Relaxed structures: P63/mmc WS2(0001) on F-43m InP(110)

11 cells of WS2(0001) on 4 of InP(110), with [5-4-10] along [1-10]; the film is strained by +4.6% and −1.9% in the plane and +0.0% along its normal. The learned potential PET-MAD placed the film on the substrate, for up to three pairs of terminations. DFT then relaxed up to 6 Å on each side of the interface, with the rest of the substrate held and the rest of the film rigid, and the same atoms of each slab alone.

The interface (44 In, 44 P, 88 S and 44 W atoms), relaxed in r2SCAN+rVV10:
220
Lattice="8.3241 0 0 0 11.772 0 0 0 60.48" pbc="T T F"
P 2.079 4.235 7.332
P 6.241 4.235 7.332
P 2.079 10.121 7.332
P 6.241 10.121 7.332
In 4.16 5.468 7.993
In 8.322 5.468 7.993
In 4.16 11.354 7.993
In 8.322 11.354 7.993
In 2.084 2.93 9.553
In 6.246 2.93 9.553
In 2.084 8.816 9.553
In 6.246 8.816 9.553
P 0.002 1.466 9.652
P 4.164 1.466 9.652
P 0.002 7.352 9.652
P 4.164 7.352 9.652
P 2.082 4.383 11.686
P 6.244 4.383 11.686
In 0.002 5.865 11.746
In 4.164 5.865 11.746
P 2.082 10.269 11.686
P 6.244 10.269 11.686
In 0.002 11.752 11.746
In 4.164 11.752 11.746
P 0 1.472 13.793
P 4.162 1.472 13.793
In 2.081 2.943 13.793
In 6.243 2.943 13.793
P 0 7.358 13.793
P 4.162 7.358 13.793
In 2.081 8.829 13.793
In 6.243 8.829 13.793
In 0 0 15.874
In 4.162 0 15.874
P 2.081 4.415 15.874
P 6.243 4.415 15.874
In 0 5.886 15.874
In 4.162 5.886 15.874
P 2.081 10.3 15.874
P 6.243 10.3 15.874
P 0 1.472 17.954
P 4.162 1.472 17.954
In 2.081 2.943 17.954
In 6.243 2.943 17.954
P 0 7.358 17.954
P 4.162 7.358 17.954
In 2.081 8.829 17.954
In 6.243 8.829 17.954
In 0 0 20.036
In 4.162 0 20.036
P 2.081 4.415 20.036
P 6.243 4.415 20.036
In 0 5.886 20.036
In 4.162 5.886 20.036
P 2.081 10.3 20.036
P 6.243 10.3 20.036
P 0 1.472 22.117
P 4.162 1.472 22.117
In 2.081 2.943 22.117
In 6.243 2.943 22.117
P 0 7.358 22.117
P 4.162 7.358 22.117
In 2.081 8.829 22.117
In 6.243 8.829 22.117
In 0.006 0 24.179
P 2.076 4.38 24.217
P 6.237 4.387 24.213
In 4.154 5.86 24.162
In 8.322 5.86 24.167
P 2.081 10.29 24.201
P 6.249 10.3 24.191
In 4.161 11.765 24.176
P 4.164 7.384 26.222
P 8.322 7.363 26.242
P 4.158 1.463 26.279
P 8.318 1.484 26.277
In 6.233 2.949 26.35
In 2.071 8.837 26.318
In 6.247 8.842 26.297
In 2.086 2.949 26.362
In 0.018 5.503 27.938
In 4.199 5.534 27.914
In 8.285 11.369 27.945
In 4.131 11.356 27.961
P 2.124 4.284 28.541
P 6.256 4.254 28.545
P 2.035 10.101 28.533
P 6.218 10.075 28.528
S 0.732 0.067 31.589
S 3.77 1.126 31.581
S 6.793 2.194 31.589
S 1.481 3.255 31.601
S 4.515 4.338 31.583
S 7.557 5.418 31.58
S 2.252 6.489 31.577
S 5.281 7.561 31.58
S 8.311 8.63 31.578
S 3.03 9.689 31.606
S 6.03 10.776 31.624
W 3.273 2.919 33.133
W 6.305 3.99 33.126
W 1.013 5.058 33.131
W 4.038 6.131 33.128
W 7.068 7.204 33.129
W 1.77 8.274 33.135
W 7.82 10.411 33.143
W 2.524 11.477 33.136
W 5.55 0.786 33.155
W 0.248 1.849 33.152
W 4.8 9.341 33.156
S 0.741 0.057 34.69
S 3.756 1.134 34.687
S 6.788 2.215 34.694
S 1.496 3.277 34.692
S 4.521 4.344 34.677
S 7.55 5.413 34.675
S 2.255 6.482 34.678
S 5.285 7.542 34.684
S 8.309 8.619 34.684
S 3.009 9.693 34.695
S 6.042 10.767 34.705
S 5.595 0.788 37.803
S 0.298 1.858 37.803
S 3.325 2.928 37.803
S 6.352 3.998 37.803
S 1.055 5.068 37.803
S 4.082 6.139 37.803
S 7.109 7.209 37.803
S 1.812 8.279 37.803
S 4.839 9.349 37.803
S 7.866 10.419 37.803
S 2.568 11.489 37.803
W 0.785 0.071 39.353
W 3.812 1.141 39.353
W 6.839 2.212 39.353
W 1.542 3.282 39.353
W 4.569 4.352 39.353
W 7.596 5.422 39.353
W 2.299 6.492 39.353
W 5.326 7.563 39.353
W 0.029 8.633 39.353
W 3.055 9.703 39.353
W 6.082 10.773 39.353
S 5.594 0.786 40.905
S 0.296 1.856 40.905
S 3.323 2.926 40.905
S 6.35 3.997 40.905
S 1.053 5.067 40.905
S 4.08 6.137 40.905
S 7.107 7.207 40.905
S 1.81 8.277 40.905
S 4.837 9.347 40.905
S 7.864 10.418 40.905
S 2.567 11.488 40.905
S 0.784 0.065 44.013
S 3.811 1.136 44.013
S 6.838 2.206 44.013
S 1.541 3.276 44.013
S 4.568 4.346 44.013
S 7.595 5.416 44.013
S 2.298 6.487 44.013
S 5.325 7.557 44.013
S 0.028 8.627 44.013
S 3.055 9.697 44.013
S 6.082 10.767 44.013
W 5.595 0.782 45.563
W 0.298 1.853 45.563
W 3.325 2.923 45.563
W 6.352 3.993 45.563
W 1.055 5.063 45.563
W 4.082 6.133 45.563
W 7.109 7.203 45.563
W 1.812 8.274 45.563
W 4.838 9.344 45.563
W 7.865 10.414 45.563
W 2.568 11.484 45.563
S 0.786 0.067 47.112
S 3.813 1.137 47.112
S 6.84 2.207 47.112
S 1.543 3.278 47.112
S 4.57 4.348 47.112
S 7.597 5.418 47.112
S 2.3 6.488 47.112
S 5.327 7.558 47.112
S 0.03 8.629 47.112
S 3.057 9.699 47.112
S 6.084 10.769 47.112
S 5.622 0.796 50.178
S 0.325 1.866 50.178
S 3.352 2.936 50.178
S 6.379 4.006 50.178
S 1.082 5.077 50.178
S 4.109 6.147 50.178
S 7.135 7.217 50.178
S 1.838 8.287 50.178
S 4.865 9.357 50.178
S 7.892 10.428 50.178
S 2.595 11.498 50.178
W 0.81 0.081 51.728
W 3.837 1.151 51.728
W 6.864 2.221 51.728
W 1.567 3.292 51.728
W 4.594 4.362 51.728
W 7.621 5.432 51.728
W 2.324 6.502 51.728
W 5.35 7.572 51.728
W 0.053 8.642 51.728
W 3.08 9.713 51.728
W 6.107 10.783 51.728
S 5.619 0.795 53.279
S 0.322 1.865 53.279
S 3.349 2.936 53.279
S 6.376 4.006 53.279
S 1.079 5.076 53.279
S 4.105 6.146 53.279
S 7.132 7.216 53.279
S 1.835 8.287 53.279
S 4.862 9.357 53.279
S 7.889 10.427 53.279
S 2.592 11.497 53.279

The strained slab of P63/mmc WS2(0001) alone (88 S and 44 W atoms), relaxed in r2SCAN+rVV10:
132
Lattice="8.3241 0 0 0 11.772 0 0 0 35.84" pbc="T T F"
S 0.736 0.066 7.083
S 3.763 1.136 7.083
S 6.79 2.206 7.083
S 1.493 3.276 7.084
S 4.52 4.347 7.083
S 7.547 5.417 7.083
S 2.25 6.487 7.083
S 5.277 7.557 7.083
S 8.303 8.627 7.084
S 3.006 9.697 7.083
S 6.034 10.768 7.083
W 5.548 0.784 8.632
W 0.251 1.854 8.632
W 3.278 2.924 8.632
W 6.305 3.994 8.632
W 1.008 5.065 8.632
W 4.035 6.135 8.632
W 7.062 7.205 8.632
W 1.764 8.275 8.632
W 4.792 9.345 8.632
W 7.818 10.416 8.632
W 2.521 11.486 8.632
S 0.737 0.066 10.181
S 3.764 1.136 10.181
S 6.791 2.206 10.18
S 1.494 3.276 10.181
S 4.521 4.347 10.181
S 7.547 5.417 10.181
S 2.25 6.487 10.181
S 5.277 7.557 10.181
S 8.304 8.627 10.181
S 3.007 9.697 10.181
S 6.034 10.768 10.181
S 5.564 0.795 13.264
S 0.267 1.865 13.264
S 3.294 2.935 13.264
S 6.321 4.005 13.264
S 1.024 5.075 13.264
S 4.051 6.146 13.264
S 7.077 7.216 13.264
S 1.78 8.286 13.264
S 4.807 9.356 13.264
S 7.834 10.426 13.264
S 2.537 11.496 13.264
W 0.754 0.078 14.815
W 3.781 1.148 14.815
W 6.808 2.219 14.815
W 1.511 3.289 14.815
W 4.537 4.359 14.815
W 7.564 5.429 14.815
W 2.267 6.499 14.815
W 5.294 7.57 14.815
W 8.321 8.64 14.815
W 3.024 9.71 14.815
W 6.051 10.78 14.815
S 5.562 0.793 16.366
S 0.265 1.863 16.366
S 3.292 2.933 16.366
S 6.319 4.003 16.366
S 1.022 5.074 16.366
S 4.049 6.144 16.366
S 7.076 7.214 16.366
S 1.778 8.284 16.366
S 4.805 9.354 16.366
S 7.832 10.425 16.366
S 2.535 11.495 16.366
S 0.753 0.072 19.475
S 3.78 1.143 19.475
S 6.807 2.213 19.475
S 1.51 3.283 19.475
S 4.537 4.353 19.475
S 7.564 5.423 19.475
S 2.267 6.494 19.475
S 5.293 7.564 19.475
S 8.32 8.634 19.475
S 3.023 9.704 19.475
S 6.05 10.774 19.475
W 5.564 0.789 21.024
W 0.267 1.859 21.024
W 3.294 2.93 21.024
W 6.321 4 21.024
W 1.023 5.07 21.024
W 4.05 6.14 21.024
W 7.077 7.21 21.024
W 1.78 8.281 21.024
W 4.807 9.351 21.024
W 7.834 10.421 21.024
W 2.537 11.491 21.024
S 0.755 0.074 22.573
S 3.782 1.144 22.573
S 6.809 2.214 22.573
S 1.512 3.284 22.573
S 4.539 4.355 22.573
S 7.566 5.425 22.573
S 2.268 6.495 22.573
S 5.295 7.565 22.573
S 8.322 8.636 22.573
S 3.025 9.706 22.573
S 6.052 10.776 22.573
S 5.591 0.803 25.639
S 0.293 1.873 25.639
S 3.32 2.943 25.639
S 6.347 4.013 25.639
S 1.05 5.084 25.639
S 4.077 6.154 25.639
S 7.104 7.224 25.639
S 1.807 8.294 25.639
S 4.834 9.364 25.639
S 7.861 10.435 25.639
S 2.564 11.505 25.639
W 0.779 0.088 27.189
W 3.806 1.158 27.189
W 6.832 2.228 27.189
W 1.535 3.299 27.189
W 4.562 4.369 27.189
W 7.589 5.439 27.189
W 2.292 6.509 27.189
W 5.319 7.579 27.189
W 0.022 8.649 27.189
W 3.049 9.72 27.189
W 6.076 10.79 27.189
S 5.588 0.802 28.741
S 0.29 1.872 28.741
S 3.317 2.943 28.741
S 6.344 4.013 28.741
S 1.047 5.083 28.741
S 4.074 6.153 28.741
S 7.101 7.223 28.741
S 1.804 8.294 28.741
S 4.831 9.364 28.741
S 7.858 10.434 28.741
S 2.561 11.504 28.741
